Relaxed surfaces of LaPdZnSi2 (I-4m2)

Miller indices refer to the conventional cell with roughly a = 4.2 Å, c = 10.4 Å. A slab's termination, or an adsorbate's site, needn't be the most stable one. Unless it was free, the lattice is the bulk crystal's, which may come from another functional.

A (103) slab (6 La, 6 Pd, 12 Si and 6 Zn atoms), relaxed in r2SCAN with the first 10 atoms held:
30
Lattice="4.2055 0 0 -2.1027 8.1437 0 0 0 30.2684" pbc="T T F"
Pd 0 3.257 13.139
Si 0 0.762 13.408
La 0 6.515 13.804
Si 2.103 4.123 14.201
Zn 2.103 1.628 14.469
Pd 0 -0.001 15.799
Si 2.103 5.648 16.068
La 0 3.257 16.464
Si 2.103 0.866 16.86
Zn 0 6.514 17.129
Pd 2.103 1.513 8.175
Si 0 7.176 8.237
La 2.103 4.958 8.448
Si 0 2.602 8.694
Zn 0 0.05 8.963
Pd 0 6.391 10.624
Si 0 3.944 10.683
La 2.103 1.575 11.12
Si 2.103 7.388 11.497
Zn 2.103 4.849 11.782
Pd 2.103 4.871 18.494
Si 2.103 2.377 18.755
La 2.103 8.132 19.072
Si 0 5.759 19.533
Zn 0 3.259 19.745
Pd 2.103 1.607 21.166
Si 0 7.19 21.474
La 2.103 4.832 21.79
Zn 0 0.168 22.107
Si 0 2.599 22.126

A (112) slab (6 La, 6 Pd, 12 Si and 6 Zn atoms), relaxed in r2SCAN:
30
Lattice="5.9475 0 0 0 5.9472 0 0 0 29.7219" pbc="T T F"
Si 0.026 3.374 7.842
La 2.955 4.424 8.381
Zn 4.531 1.513 8.499
Pd 1.405 1.486 8.647
Si 5.896 5.447 8.933
Si 3.003 1.928 10.39
Zn 1.464 0.009 10.95
Pd 4.483 5.944 11.014
La 5.945 3.018 11.066
Si 2.965 4.037 11.554
Si 0.018 0.433 12.966
La 2.976 1.488 13.569
Pd 1.519 4.457 13.588
Zn 4.443 4.471 13.577
Si 0.002 2.531 14.167
Si 2.976 4.902 15.555
Zn 1.47 2.963 16.145
Pd 4.493 2.977 16.134
La 0.002 5.946 16.153
Si 2.992 1.053 16.756
Si 5.938 3.396 18.168
Pd 1.509 1.49 18.708
La 2.971 4.416 18.656
Zn 4.438 1.477 18.772
Si 0.029 5.505 19.332
Si 2.922 1.986 20.788
Pd 4.379 0 21.075
Zn 1.557 5.92 21.223
La 5.929 3.009 21.341
Si 3 4.059 21.879

A (101) slab (8 La, 8 Pd, 16 Si and 8 Zn atoms), relaxed in r2SCAN with the first 18 atoms held:
40
Lattice="5.9472 0 0 2.9738 7.8677 0 0 0 31.214" pbc="T T F"
Pd 1.487 1.686 12.687
Pd 2.974 5.62 12.687
Si 3.416 3.205 13.205
Si 4.903 7.138 13.205
Si 5.504 2.415 14.116
Si 6.991 6.349 14.116
Zn 0 0 14.634
Zn 1.487 3.934 14.634
La 2.973 1.124 15.607
La 4.46 5.058 15.607
Pd 5.947 2.248 16.58
Pd 7.434 6.182 16.58
Si 1.93 3.767 17.098
Si 3.416 7.7 17.098
Si 4.017 2.977 18.009
Si 5.504 6.911 18.009
Zn 4.46 0.562 18.527
Zn 5.947 4.496 18.527
La 3.155 7.814 8.041
Pd 3.049 1.088 9.086
Si 4.995 2.606 9.134
Pd 4.53 5.026 9.117
Si 6.404 6.573 9.073
Si 1.032 1.858 10.224
Si 2.474 5.807 10.193
Zn 2.991 3.368 10.61
Zn 4.473 7.288 10.777
La 5.955 4.489 11.71
La 4.468 0.562 11.751
La 2.966 5.627 19.447
La 1.479 1.683 19.483
Pd 6.014 6.722 20.4
Pd 4.471 2.786 20.461
Si 6.398 4.265 21.042
Si 4.992 0.422 21.096
Si 2.503 3.555 22.005
Si 4.087 7.429 22.026
Zn 2.965 1.17 22.225
Zn 4.418 5.023 22.184
La 7.418 6.161 23.165

A (114) slab (12 La, 12 Pd, 24 Si and 12 Zn atoms), relaxed in r2SCAN with the first 22 atoms held:
60
Lattice="8.4108 0 0 -4.2056 11.1267 0 0 0 27.3202" pbc="T T F"
La 2.102 3.974 11.713
La 0 9.537 11.713
Si 3.892 1.471 12.625
Si 1.789 7.034 12.625
Pd 6.308 0.795 12.687
Si -0.738 2.9 12.749
Zn 5.256 3.576 12.687
Pd 4.205 6.358 12.687
Si -2.841 8.463 12.749
Zn 3.154 9.14 12.687
La 1.051 0.397 13.66
La -1.052 5.961 13.66
Zn 4.205 0 14.633
Pd 3.154 2.782 14.633
Si 0.738 3.458 14.571
Zn 2.102 5.563 14.633
Pd 1.051 8.345 14.633
Si -1.365 9.021 14.571
Si 4.518 4.887 14.696
Si 2.415 10.45 14.696
La 6.308 2.384 15.607
La 4.205 7.947 15.607
La 0.067 0.055 7.958
Si -0.357 2.934 8.771
Si -2.527 8.777 8.76
Si 1.452 10.072 8.766
Zn -0.994 10.725 8.793
Pd 2.069 2.383 8.949
Si 3.479 4.447 8.851
Zn 1.059 4.906 8.995
Pd -0.134 8.183 9.073
La 5.264 2.005 9.71
La 3.164 7.514 9.66
Si 4.931 5.044 10.634
Zn -2.117 7.134 10.612
Pd -1.07 4.379 10.707
Si 2.782 10.605 10.666
Si 2.395 0.869 10.787
Zn -0.022 1.558 10.817
Si 0.307 6.475 10.766
Pd -3.25 9.971 10.862
Pd 0.04 4.876 16.449
Si 6.032 5.433 16.53
Zn -1.023 7.554 16.513
Si 1.415 6.914 16.65
Pd -2.099 10.333 16.627
Si 3.898 10.989 16.556
Si 3.484 1.299 16.685
Zn 1.081 1.964 16.69
La 3.154 4.34 17.632
La 1.037 9.94 17.628
Pd 7.346 1.428 18.265
Pd 5.264 6.784 18.367
Zn 4.329 9.312 18.353
Si 4.947 1.848 18.468
Si 0.28 3.483 18.532
Zn 6.266 3.941 18.514
Si 2.781 7.353 18.559
Si -1.689 8.8 18.566
La -0.103 6.358 19.349
